Relaxed crystal structures

C2H9P2O6N (P-1), relaxed in r2SCAN+rVV10:
{"group": "P-1", "cell": {"a": 5.51, "b": 5.865, "c": 11.196, "alpha": 83.16, "beta": 82.23, "gamma": 76.93}, "sites": [["C", "2i", 0.1104, 0.8265, 0.6396], ["C", "2i", 0.2004, 0.6448, 0.7425], ["H", "1a", 0, 0, 0], ["H", "1e", 0.5, 0.5, 0], ["H", "2i", 0.0352, 0.3953, 0.8621], ["H", "2i", 0.0524, 0.0443, 0.3267], ["H", "2i", 0.0585, 0.7421, 0.5678], ["H", "2i", 0.0633, 0.5517, 0.2752], ["H", "2i", 0.1695, 0.3561, 0.1774], ["H", "2i", 0.2585, 0.9181, 0.6023], ["H", "2i", 0.338, 0.3536, 0.5138], ["H", "2i", 0.4543, 0.9288, 0.1956], ["P", "2i", 0.2852, 0.7785, 0.8684], ["P", "2i", 0.4631, 0.4199, 0.6812], ["O", "2i", 0.075, 0.9924, 0.8942], ["O", "2i", 0.2933, 0.5894, 0.9749], ["O", "2i", 0.3391, 0.2846, 0.6029], ["O", "2i", 0.3368, 0.4668, 0.3889], ["O", "2i", 0.4427, 0.7457, 0.2108], ["O", "2i", 0.4624, 0.1579, 0.1742], ["N", "2i", 0.0091, 0.4772, 0.2073]]}

LiHC2O2 (P-1), relaxed in r2SCAN+rVV10:
{"group": "P-1", "cell": {"a": 3.29, "b": 4.879, "c": 7.413, "alpha": 76.41, "beta": 85.77, "gamma": 79.65}, "sites": [["Li", "2i", 0.0509, 0.324, 0.3774], ["H", "2i", 0.3515, 0.325, 0.9497], ["C", "2i", 0.2992, 0.06, 0.7533], ["C", "2i", 0.4156, 0.1064, 0.9324], ["O", "2i", 0.0947, 0.2702, 0.6454], ["O", "2i", 0.3973, 0.8141, 0.7185]]}

LiHC2O2 (P21/c), relaxed in r2SCAN+rVV10:
{"group": "P2_1/c", "cell": {"a": 7.121, "b": 4.979, "c": 8.114, "beta": 112.07}, "sites": [["Li", "4e", 0.0235, 0.1358, 0.8734], ["O", "4e", 0.189, 0.8621, 1.0262], ["O", "4e", 0.116, 0.4893, 0.8617], ["C", "4e", 0.2397, 0.6463, 0.9724], ["C", "4e", 0.4598, 0.5844, 0.0416], ["H", "4e", 0.5553, 0.6921, 0.1596]]}

Na2Mg(SO4)2·4H2O (P21/c), relaxed in r2SCAN+rVV10:
{"group": "P2_1/c", "cell": {"a": 5.406, "b": 8.168, "c": 11.009, "beta": 100.19}, "sites": [["Na", "4e", 0.1221, 0.077, 0.364], ["Mg", "2a", 0, 0, 0], ["H", "4e", 0.2172, 0.6403, 0.3404], ["H", "4e", 0.2326, 0.0512, 0.8172], ["H", "4e", 0.2332, 0.7192, 0.013], ["H", "4e", 0.3306, 0.7006, 0.6381], ["S", "4e", 0.3801, 0.209, 0.6365], ["O", "4e", 0.121, 0.5374, 0.3355], ["O", "4e", 0.1773, 0.713, 0.5762], ["O", "4e", 0.2164, 0.0761, 0.5805], ["O", "4e", 0.3165, 0.1355, 0.0696], ["O", "4e", 0.3579, 0.2286, 0.7691], ["O", "4e", 0.3515, 0.6701, 0.8676]]}

Ba2SrSeO6 (Fm-3m), relaxed in r2SCAN+rVV10:
{"group": "Fm-3m", "cell": {"a": 8.345}, "sites": [["Ba", "8c", 0.25, 0.25, 0.25], ["Sr", "4a", 0, 0, 0], ["Se", "4b", 0.5, 0.5, 0.5], ["O", "24e", 0.2834, 0, 0]]}

Ba2SrO3 (P-3m1), relaxed in r2SCAN+rVV10:
{"group": "P-3m1", "cell": {"a": 3.805, "c": 9.38}, "sites": [["Sr", "1a", 0, 0, 0], ["Ba", "2d", "1/3", "2/3", 0.3264], ["O", "1b", 0, 0, 0.5], ["O", "2d", "1/3", "2/3", 0.847]]}

SeO3 (Ama2), relaxed in r2SCAN+rVV10:
{"group": "Ama2", "cell": {"a": 5.21, "b": 8.978, "c": 4.841}, "sites": [["Se", "4b", 0.25, 0.1051, 0.5], ["O", "4a", 0, 0, 0.3369], ["O", "4b", 0.25, 0.2603, 0.3435], ["O", "4b", 0.25, 0.084, 0.824]]}
